Relaxed structures: Fm-3m CaF2(110) on Fd-3m Ca2Ta2O7(110)

4 cells of CaF2(110) on 1 of Ca2Ta2O7(110), with [1-10] along [1-10]; the film is strained by −4.1% and −4.1% in the plane and +3.7% along its normal. The learned potential PET-MAD placed the film on the substrate, for up to three pairs of terminations. DFT then relaxed up to 6 Å on each side of the interface, with the rest of the substrate held and the rest of the film rigid, and the same atoms of each slab alone.

The strained slab of Fm-3m CaF2(110) alone (40 Ca and 80 F atoms), relaxed in r2SCAN+rVV10:
120
Lattice="7.3624 0 0 0 10.412 0 0 0 32" pbc="T T F"
F 0.003 0.04 7.04
F 3.684 0.038 7.04
F 0.003 2.617 7.041
F 3.684 2.618 7.041
F 0.003 5.246 7.04
F 3.684 5.244 7.04
F 0.003 7.823 7.042
F 3.684 7.824 7.04
Ca 1.844 1.328 7.206
Ca 5.524 1.328 7.206
Ca 1.844 6.534 7.205
Ca 5.524 6.534 7.205
Ca 0.002 3.932 8.979
Ca 3.684 3.932 8.98
Ca 0.003 9.137 8.979
Ca 3.684 9.138 8.98
F 1.843 0.055 9.068
F 5.524 0.055 9.068
F 1.843 2.602 9.068
F 5.524 2.602 9.068
F 1.843 5.261 9.068
F 5.524 5.261 9.068
F 1.843 7.808 9.068
F 5.524 7.808 9.068
F 0.002 2.664 11.025
F 3.683 2.664 11.025
F 0.002 5.2 11.024
F 3.683 5.2 11.024
F 0.002 7.87 11.024
F 3.683 7.87 11.025
F 0.002 10.406 11.024
F 3.683 10.406 11.024
Ca 1.843 1.329 11.053
Ca 5.524 1.329 11.053
Ca 1.843 6.535 11.053
Ca 5.524 6.535 11.053
F 1.842 0.059 13.016
F 5.523 0.059 13.016
F 1.842 2.599 13.016
F 5.524 2.599 13.016
Ca 0.002 3.932 13.016
Ca 3.683 3.932 13.016
F 1.842 5.265 13.016
F 5.523 5.265 13.016
F 1.842 7.805 13.016
F 5.524 7.805 13.016
Ca 0.002 9.138 13.016
Ca 3.683 9.138 13.016
Ca 1.842 1.329 15.006
Ca 5.523 1.329 15.006
F 0.002 2.662 15.006
F 3.683 2.662 15.006
F 0.002 5.202 15.006
F 3.683 5.202 15.006
Ca 1.842 6.535 15.006
Ca 5.523 6.535 15.006
F 0.002 7.868 15.006
F 3.683 7.868 15.006
F 0.002 10.408 15.006
F 3.683 10.408 15.006
F 1.842 0.059 16.995
F 5.523 0.059 16.995
F 1.842 2.599 16.995
F 5.524 2.599 16.995
Ca 0.002 3.932 16.995
Ca 3.683 3.932 16.995
F 1.842 5.265 16.995
F 5.523 5.265 16.995
F 1.842 7.805 16.995
F 5.524 7.805 16.995
Ca 0.002 9.138 16.995
Ca 3.683 9.138 16.995
Ca 1.842 1.329 18.985
Ca 5.523 1.329 18.985
F 0.002 2.662 18.985
F 3.683 2.662 18.985
F 0.002 5.202 18.985
F 3.683 5.202 18.985
Ca 1.842 6.535 18.985
Ca 5.523 6.535 18.985
F 0.002 7.868 18.985
F 3.683 7.868 18.985
F 0.002 10.408 18.985
F 3.683 10.408 18.985
F 1.843 0.062 20.982
F 5.524 0.062 20.982
F 1.843 2.594 20.983
F 5.524 2.594 20.983
Ca 0.002 3.931 20.956
Ca 3.683 3.931 20.956
F 1.843 5.268 20.982
F 5.524 5.268 20.982
F 1.843 7.8 20.983
F 5.524 7.8 20.983
Ca 0.002 9.137 20.956
Ca 3.683 9.137 20.956
F 0.003 2.658 22.943
F 3.684 2.658 22.943
F 0.003 5.204 22.942
F 3.684 5.204 22.942
F 0.003 7.864 22.943
F 3.684 7.864 22.943
F 0.003 10.41 22.942
F 3.684 10.41 22.942
Ca 1.843 1.328 23.035
Ca 5.525 1.328 23.035
Ca 1.843 6.534 23.035
Ca 5.525 6.534 23.035
Ca 0.005 3.929 24.801
Ca 3.686 3.929 24.801
Ca 0.005 9.136 24.801
Ca 3.686 9.136 24.801
F 1.846 0.011 24.98
F 5.527 0.011 24.98
F 1.845 2.641 24.987
F 5.527 2.641 24.987
F 1.846 5.217 24.98
F 5.527 5.217 24.98
F 1.845 7.847 24.987
F 5.527 7.847 24.987
